Relaxed structures: Pm-3m RbMnF3(100) on I4/mmm PbF4(001)

1 cell of RbMnF3(100) on 2 of PbF4(001), with [01-1] along [110]; the film is strained by +1.9% and +1.9% in the plane and −1.4% along its normal. The learned potential PET-MAD placed the film on the substrate, for up to three pairs of terminations. DFT then relaxed up to 6 Å on each side of the interface, with the rest of the substrate held and the rest of the film rigid, and the same atoms of each slab alone.

The interface (70 F, 10 Mn, 10 Pb and 10 Rb atoms), relaxed in r2SCAN+rVV10:
100
Lattice="4.2807 4.2807 0 -4.2807 4.2807 0 0 0 53.76" pbc="T T F"
F -0.01 4.284 7.042
F 4.27 4.284 7.042
F -0.007 2.141 8.956
F -2.145 4.276 8.956
Pb -0.004 4.282 8.998
F 2.136 4.276 8.956
Pb 4.277 4.282 8.998
F -0.007 6.421 8.956
F 0.001 0.005 10.968
F -2.139 2.143 11.019
F 2.142 2.143 11.019
F 0.001 4.285 10.968
Pb -2.14 2.14 12.992
F 0 2.14 12.992
Pb 2.14 2.14 12.992
F -2.14 4.281 12.992
F 2.14 4.281 12.992
F 0 6.421 12.992
F 0 0 14.856
F 0 4.281 14.856
F -2.14 2.14 14.973
F 2.14 2.14 14.973
Pb 0 0 16.838
F 0 2.14 16.838
F -2.14 4.281 16.838
Pb 0 4.281 16.838
F 2.14 4.281 16.838
F 0 6.421 16.838
F -2.14 2.14 18.702
F 2.14 2.14 18.702
F 0 0 18.819
F 0 4.281 18.819
Pb -2.14 2.14 20.683
F 0 2.14 20.683
Pb 2.14 2.14 20.683
F -2.14 4.281 20.683
F 2.14 4.281 20.683
F 0 6.421 20.683
F -0.004 0.009 22.376
F 0.004 4.283 22.378
F -2.134 2.135 22.677
F 2.139 2.143 22.677
Pb -0.008 0.056 24.407
Pb -0.006 4.335 24.407
F -0.007 2.196 24.778
F -2.145 4.322 24.774
F 2.132 4.32 24.779
F -0.005 6.473 24.774
F -0.002 0.061 26.695
F -0.005 4.346 26.692
Mn 0.004 0.063 28.522
Mn -0.009 4.357 28.522
F -0.006 1.996 28.691
F -1.946 4.349 28.691
F 1.924 4.348 28.692
F -0.005 6.689 28.692
F -0.001 0.06 30.5
Rb -2.146 2.212 30.521
Rb 2.138 2.211 30.521
F -0.014 4.353 30.501
Mn -0.004 0.072 32.597
F -0.005 2.214 32.615
F -2.147 4.353 32.617
Mn -0.005 4.353 32.597
F 2.138 4.353 32.615
F -0.004 6.491 32.617
F -0.005 0.074 34.675
Rb -2.145 2.215 34.675
Rb 2.136 2.215 34.675
F -0.005 4.355 34.675
Mn -0.005 0.074 36.745
F -0.005 2.215 36.745
F -2.145 4.355 36.745
Mn -0.005 4.355 36.745
F 2.136 4.355 36.745
F -0.005 6.495 36.745
F -0.005 0.074 38.816
Rb -2.145 2.215 38.816
Rb 2.136 2.215 38.816
F -0.005 4.355 38.816
Mn -0.005 0.074 40.886
F -0.005 2.215 40.886
F -2.145 4.355 40.886
Mn -0.005 4.355 40.886
F 2.136 4.355 40.886
F -0.005 6.495 40.886
Rb -2.147 2.213 42.83
Rb 2.134 2.213 42.828
F -0.007 0.071 42.862
F -0.004 4.353 42.863
F -0.006 2.215 44.825
F -2.146 4.352 44.826
F 2.134 4.351 44.826
F -0.008 6.495 44.826
Mn -0.007 0.072 44.852
Mn -0.007 4.354 44.852
Rb -2.143 2.214 46.699
Rb 2.134 2.212 46.699
F -0.007 0.074 46.787
F -0.009 4.352 46.786

The strained slab of Pm-3m RbMnF3(100) alone (30 F, 10 Mn and 10 Rb atoms), relaxed in r2SCAN+rVV10:
50
Lattice="4.2807 4.2807 0 -4.2807 4.2807 0 0 0 32" pbc="T T F"
F 0.003 2.242 6.749
F -2.151 4.385 6.745
F 2.143 4.382 6.749
F 0.006 6.508 6.745
Mn -0.01 0.09 6.78
Mn -0.009 4.369 6.78
F 0.001 0.096 8.818
Rb 2.154 2.225 8.774
Rb -2.154 2.252 8.774
F -0.003 4.38 8.819
Mn -0.004 0.099 10.892
F -0.002 2.237 10.885
F -2.142 4.377 10.881
Mn 0 4.375 10.892
F 2.138 4.377 10.885
F -0.002 6.518 10.881
F -0.002 0.096 12.969
Rb -2.142 2.237 12.969
Rb 2.138 2.237 12.969
F -0.002 4.377 12.969
Mn -0.002 0.096 15.039
F -0.002 2.237 15.039
F -2.143 4.377 15.039
Mn -0.002 4.377 15.039
F 2.138 4.377 15.039
F -0.002 6.517 15.039
F -0.002 0.096 17.11
Rb -2.142 2.237 17.11
Rb 2.138 2.237 17.11
F -0.002 4.377 17.11
Mn -0.002 0.096 19.18
F -0.002 2.237 19.18
F -2.143 4.377 19.18
Mn -0.002 4.377 19.18
F 2.138 4.377 19.18
F -0.002 6.517 19.18
Rb -2.144 2.235 21.124
Rb 2.136 2.236 21.121
F -0.004 0.093 21.156
F -0.002 4.375 21.157
Mn -0.005 0.095 23.146
F -0.004 2.237 23.119
F -2.144 4.374 23.12
Mn -0.004 4.376 23.146
F 2.136 4.373 23.12
F -0.005 6.517 23.12
Rb -2.14 2.236 24.993
Rb 2.136 2.234 24.992
F -0.004 0.097 25.081
F -0.007 4.374 25.08

The interface (70 F, 10 Mn, 10 Pb and 10 Rb atoms), relaxed in r2SCAN+rVV10:
100
Lattice="4.2807 4.2807 0 -4.2807 4.2807 0 0 0 53.76" pbc="T T F"
F -0.01 4.284 6.962
F 4.27 4.284 6.962
F -0.007 2.141 8.876
F -2.145 4.276 8.876
Pb -0.004 4.282 8.918
F 2.136 4.276 8.876
Pb 4.277 4.282 8.918
F -0.007 6.421 8.876
F 0.001 0.005 10.888
F -2.139 2.143 10.939
F 2.142 2.143 10.939
F 0.001 4.285 10.888
Pb -2.14 2.14 12.912
F 0 2.14 12.912
Pb 2.14 2.14 12.912
F -2.14 4.281 12.912
F 2.14 4.281 12.912
F 0 6.421 12.912
F 0 0 14.776
F 0 4.281 14.776
F -2.14 2.14 14.893
F 2.14 2.14 14.893
Pb 0 0 16.758
F 0 2.14 16.758
F -2.14 4.281 16.758
Pb 0 4.281 16.758
F 2.14 4.281 16.758
F 0 6.421 16.758
F -2.14 2.14 18.622
F 2.14 2.14 18.622
F 0 0 18.739
F 0 4.281 18.739
Pb -2.14 2.14 20.603
F 0 2.14 20.603
Pb 2.14 2.14 20.603
F -2.14 4.281 20.603
F 2.14 4.281 20.603
F 0 6.421 20.603
F 0 0.009 22.399
F 0.001 4.292 22.399
F -2.139 2.141 22.604
F 2.141 2.141 22.604
Pb 0.003 0.032 24.401
Pb 0.002 4.313 24.401
F -2.138 4.294 24.634
F 2.143 4.302 24.634
F 0.009 2.171 24.709
F -0.004 6.452 24.712
F 0.003 0.036 26.474
F 0.003 4.315 26.475
Rb 0.009 2.179 28.244
Rb 0.009 6.46 28.242
F -2.131 4.328 28.694
F 2.149 4.328 28.694
Mn -2.131 4.322 30.568
Mn 2.15 4.322 30.568
F 0.01 0.045 30.662
F -2.13 2.188 30.652
F 2.15 2.188 30.653
F 0.01 4.326 30.662
Rb 0.01 2.186 32.591
F -2.13 4.327 32.577
F 2.151 4.327 32.577
Rb 0.01 6.467 32.591
F 0.01 0.046 34.664
F -2.13 2.187 34.664
F 2.151 2.187 34.664
Mn -2.13 4.327 34.664
F 0.01 4.327 34.664
Mn 2.151 4.327 34.664
Rb 0.01 2.187 36.735
F -2.13 4.327 36.735
F 2.151 4.327 36.735
Rb 0.01 6.467 36.735
F 0.01 0.046 38.805
F -2.13 2.187 38.805
F 2.151 2.187 38.805
Mn -2.13 4.327 38.805
F 0.01 4.327 38.805
Mn 2.151 4.327 38.805
Rb 0.01 2.187 40.875
F -2.13 4.327 40.875
F 2.151 4.327 40.875
Rb 0.01 6.467 40.875
F 2.149 2.189 42.845
Mn -2.114 4.34 42.84
F 0.006 4.325 42.844
Mn 2.134 4.312 42.84
F 0.006 0.043 42.873
F -2.131 2.189 42.87
F 2.076 4.285 44.808
F -2.09 4.39 44.806
Rb -0.037 2.107 44.911
Rb 0.077 6.522 44.913
Mn 2.092 4.139 46.798
Mn -1.93 4.381 46.796
F -2.124 2.556 46.922
F 0.219 4.331 46.921
F 3.917 4.315 46.924
F -2.136 6.253 46.917

The strained slab of Pm-3m RbMnF3(100) alone (30 F, 10 Mn and 10 Rb atoms), relaxed in r2SCAN+rVV10:
50
Lattice="4.2807 4.2807 0 -4.2807 4.2807 0 0 0 32" pbc="T T F"
F -2.135 4.325 6.672
F 2.145 4.325 6.672
Rb 0.005 2.185 6.827
Rb 0.005 6.465 6.827
Mn -2.134 4.326 8.709
Mn 2.147 4.326 8.709
F 0.006 0.045 8.765
F -2.134 2.185 8.765
F 2.147 2.185 8.765
F 0.006 4.325 8.765
Rb 0.009 2.187 10.812
F -2.131 4.327 10.774
F 2.149 4.327 10.774
Rb 0.009 6.468 10.812
F 0.012 0.048 12.821
F -2.128 2.188 12.821
F 2.152 2.188 12.821
Mn -2.128 4.329 12.821
F 0.012 4.329 12.821
Mn 2.152 4.329 12.821
Rb 0.012 2.188 14.891
F -2.128 4.329 14.891
F 2.152 4.329 14.891
Rb 0.012 6.469 14.891
F 0.012 0.048 16.962
F -2.128 2.188 16.962
F 2.152 2.188 16.962
Mn -2.128 4.329 16.962
F 0.012 4.329 16.962
Mn 2.152 4.329 16.962
Rb 0.012 2.188 19.032
F -2.128 4.329 19.032
F 2.152 4.329 19.032
Rb 0.012 6.469 19.032
F 0.008 0.045 21.03
F -2.129 2.191 21.027
F 2.15 2.191 21.001
Mn -2.113 4.342 20.996
F 0.008 4.327 21
Mn 2.136 4.314 20.997
F 2.078 4.287 22.965
F -2.088 4.392 22.963
Rb -0.035 2.109 23.068
Rb 0.078 6.523 23.07
Mn 2.093 4.14 24.954
Mn -1.928 4.383 24.952
F -2.123 2.558 25.079
F 0.221 4.333 25.078
F 3.919 4.317 25.081
F -2.134 6.255 25.073
